Relaxed structures: P6/mmm YSi2(11-20) on Im-3m K(110)

6 cells of YSi2(11-20) on 8 of K(110), with [0001] along [3-31]; the film is strained by −0.4% and −4.8% in the plane and +2.9% along its normal. The learned potential PET-MAD placed the film on the substrate, for up to three pairs of terminations. DFT then relaxed up to 6 Å on each side of the interface, with the rest of the substrate held and the rest of the film rigid, and the same atoms of each slab alone.

The interface (32 K, 72 Si and 36 Y atoms), relaxed in r2SCAN+rVV10:
140
Lattice="-7.6557 8.6614 0 -10.718 -8.6614 0 0 0 38.4" pbc="T T F"
K -9.186 -6.497 7.015
K -15.31 -2.167 7.015
K -10.717 -2.167 7.015
K -6.123 -2.167 7.015
K -12.248 2.164 7.015
K -7.654 2.164 7.015
K -3.061 2.164 7.015
K -9.186 6.495 7.015
K -12.249 -4.331 10.759
K -7.656 -4.331 10.759
K -13.78 0 10.759
K -9.187 0 10.759
K -4.593 0 10.759
K 0 0 10.759
K -10.718 4.331 10.759
K -6.125 4.331 10.759
K -9.313 -6.549 14.253
K -15.044 -2.214 14.264
K -5.921 -2.162 14.286
K -7.826 2.17 14.278
K -10.453 -2.072 14.706
K -12.422 2.073 14.713
K -8.913 6.559 14.805
K -3.277 2.009 14.895
K -7.703 -4.326 17.848
K -6.012 4.396 17.868
K -10.782 -7.072 18.356
K -4.344 -1.783 18.445
K -12.505 -3.522 18.489
K -15.008 -0.432 18.452
K -7.533 0.484 18.454
K -10.144 3.482 18.479
Si -10.427 -4.345 20.949
Si -14.912 -2.897 20.915
Si -7.66 2.925 20.913
Si -12.322 -5.79 21
Si -6.953 -1.496 20.982
Si -13.041 -1.409 20.988
Si -17.43 -0.012 21.006
Si -5.14 0.038 21.01
Si -9.526 1.431 20.993
Si -15.623 1.527 20.978
Si -12.12 4.352 20.979
Si -10.232 5.799 21.005
Y -10.007 -1.444 21.264
Y -2.103 0.005 21.317
Y -12.563 1.464 21.273
Y -4.622 2.882 21.27
Y -7.222 5.805 21.282
Y -7.443 -4.319 21.369
Y -10.134 -6.487 23.123
Y -12.687 -3.597 23.082
Si -9.664 -3.609 23.095
Y -4.774 -2.153 23.125
Si -7.826 -2.129 23.113
Y -15.237 -0.714 23.088
Si -12.2 -0.723 23.102
Si -10.364 0.741 23.105
Y -7.328 0.736 23.09
Si -4.288 0.722 23.118
Si -14.742 2.148 23.111
Si -2.449 2.19 23.114
Si -12.9 3.625 23.112
Y -9.873 3.617 23.093
Si -6.841 3.603 23.065
Si -5.002 5.078 23.067
Si -9.395 6.493 23.117
Si -7.559 7.965 23.117
Si -12.306 -5.742 25.143
Si -10.509 -4.325 25.137
Si -14.87 -2.87 25.121
Si -13.07 -1.451 25.137
Si -6.956 -1.416 25.142
Si -17.404 0.021 25.145
Si -5.161 0.002 25.146
Si -15.607 1.438 25.142
Si -9.49 1.472 25.14
Si -7.689 2.892 25.121
Si -12.048 4.35 25.144
Si -10.254 5.767 25.145
Y -7.454 -4.32 25.157
Y -10.012 -1.43 25.159
Y -2.095 0.012 25.165
Y -12.551 1.45 25.161
Y -4.646 2.901 25.151
Y -7.195 5.783 25.151
Y -10.132 -6.484 27.16
Y -12.684 -3.597 27.16
Si -9.635 -3.592 27.174
Si -7.822 -2.16 27.177
Y -4.773 -2.154 27.16
Y -15.236 -0.71 27.16
Si -12.187 -0.705 27.174
Si -10.374 0.728 27.177
Y -7.325 0.733 27.16
Si -4.276 0.738 27.174
Si -14.739 2.182 27.174
Si -2.463 2.171 27.177
Si -12.925 3.615 27.177
Y -9.877 3.621 27.16
Si -6.828 3.626 27.174
Si -5.015 5.058 27.177
Si -9.38 6.513 27.174
Si -7.566 7.945 27.177
Si -12.34 -5.777 29.241
Si -10.48 -4.304 29.236
Y -7.453 -4.319 29.23
Si -14.892 -2.89 29.241
Si -13.032 -1.417 29.236
Y -10.005 -1.432 29.23
Si -6.981 -1.446 29.241
Si -17.444 -0.002 29.241
Si -5.121 0.027 29.236
Y -2.094 0.012 29.23
Si -9.533 1.441 29.241
Si -15.584 1.47 29.236
Y -12.556 1.455 29.23
Si -7.673 2.914 29.236
Y -4.646 2.899 29.23
Si -12.085 4.328 29.241
Si -10.225 5.801 29.236
Y -7.197 5.786 29.23
Y -10.133 -6.484 31.109
Y -12.685 -3.597 31.109
Y -4.774 -2.153 31.109
Y -15.237 -0.71 31.109
Y -7.326 0.734 31.109
Y -9.878 3.621 31.109
Si -9.665 -3.609 31.348
Si -12.217 -0.722 31.348
Si -4.306 0.722 31.348
Si -14.769 2.165 31.348
Si -6.858 3.609 31.348
Si -9.41 6.496 31.348
Si -7.79 -2.144 31.351
Si -10.342 0.743 31.351
Si -2.431 2.187 31.351
Si -12.894 3.63 31.351
Si -4.983 5.074 31.351
Si -7.535 7.961 31.351

The strained slab of P6/mmm YSi2(11-20) alone (72 Si and 36 Y atoms), relaxed in r2SCAN+rVV10:
108
Lattice="-7.6557 8.6614 0 -10.718 -8.6614 0 0 0 24" pbc="T T F"
Si -12.341 -5.772 6.833
Si -10.472 -4.305 6.833
Si -14.893 -2.885 6.833
Si -13.024 -1.418 6.833
Si -6.982 -1.442 6.833
Si -17.445 0.002 6.833
Si -5.113 0.026 6.833
Si -9.534 1.446 6.833
Si -15.576 1.469 6.833
Si -7.665 2.913 6.833
Si -12.086 4.333 6.833
Si -10.217 5.8 6.833
Y -7.451 -4.317 7.073
Y -10.003 -1.43 7.072
Y -2.092 0.014 7.073
Y -12.555 1.457 7.073
Y -4.644 2.901 7.073
Y -7.196 5.788 7.073
Y -10.131 -6.482 8.95
Y -12.683 -3.595 8.95
Si -9.652 -3.609 8.939
Y -4.772 -2.152 8.95
Si -7.802 -2.138 8.939
Y -15.235 -0.708 8.95
Si -12.204 -0.721 8.939
Si -10.354 0.749 8.939
Si -4.293 0.722 8.939
Si -14.755 2.166 8.939
Si -2.443 2.192 8.939
Si -12.906 3.636 8.94
Y -9.876 3.622 8.95
Si -6.844 3.609 8.939
Si -4.995 5.08 8.94
Si -9.396 6.496 8.939
Si -7.547 7.967 8.939
Y -7.324 0.736 8.95
Si -12.312 -5.752 10.985
Si -10.504 -4.327 10.983
Y -7.452 -4.317 11.013
Si -14.863 -2.864 10.985
Si -13.056 -1.44 10.983
Y -10.004 -1.43 11.013
Si -6.953 -1.421 10.985
Si -17.416 0.023 10.985
Si -5.145 0.004 10.983
Y -2.093 0.014 11.013
Si -15.608 1.447 10.983
Y -12.556 1.457 11.013
Si -9.505 1.466 10.985
Si -7.697 2.891 10.983
Y -4.645 2.9 11.013
Si -12.056 4.353 10.985
Si -10.249 5.778 10.983
Y -7.197 5.788 11.013
Y -10.132 -6.483 13.011
Y -12.684 -3.596 13.011
Si -9.635 -3.591 13.026
Si -7.822 -2.158 13.028
Y -4.773 -2.152 13.011
Y -15.236 -0.709 13.011
Si -12.187 -0.704 13.026
Si -10.374 0.729 13.028
Y -7.325 0.735 13.011
Si -4.276 0.74 13.026
Si -14.739 2.183 13.026
Si -2.463 2.173 13.028
Si -12.926 3.616 13.028
Y -9.877 3.622 13.011
Si -6.828 3.627 13.026
Si -5.015 5.06 13.028
Si -9.38 6.514 13.026
Si -7.567 7.947 13.028
Si -12.341 -5.775 15.092
Si -10.48 -4.303 15.088
Y -7.453 -4.317 15.081
Si -14.893 -2.888 15.092
Si -13.032 -1.415 15.088
Y -10.005 -1.43 15.081
Si -6.982 -1.444 15.092
Si -17.445 -0.001 15.092
Si -5.121 0.028 15.088
Y -2.094 0.013 15.081
Si -9.534 1.443 15.092
Si -15.584 1.472 15.088
Y -12.557 1.457 15.081
Si -7.673 2.915 15.088
Y -4.646 2.901 15.081
Si -12.085 4.33 15.092
Si -10.225 5.803 15.088
Y -7.198 5.788 15.081
Y -10.133 -6.483 16.96
Y -12.685 -3.595 16.96
Y -4.774 -2.152 16.96
Y -15.237 -0.708 16.96
Y -7.326 0.735 16.96
Y -9.878 3.622 16.96
Si -9.665 -3.607 17.199
Si -7.791 -2.142 17.202
Si -12.217 -0.72 17.199
Si -10.343 0.745 17.202
Si -4.306 0.723 17.199
Si -14.769 2.167 17.199
Si -2.432 2.188 17.202
Si -12.894 3.632 17.202
Si -6.858 3.611 17.199
Si -4.984 5.076 17.202
Si -9.41 6.498 17.199
Si -7.535 7.963 17.202
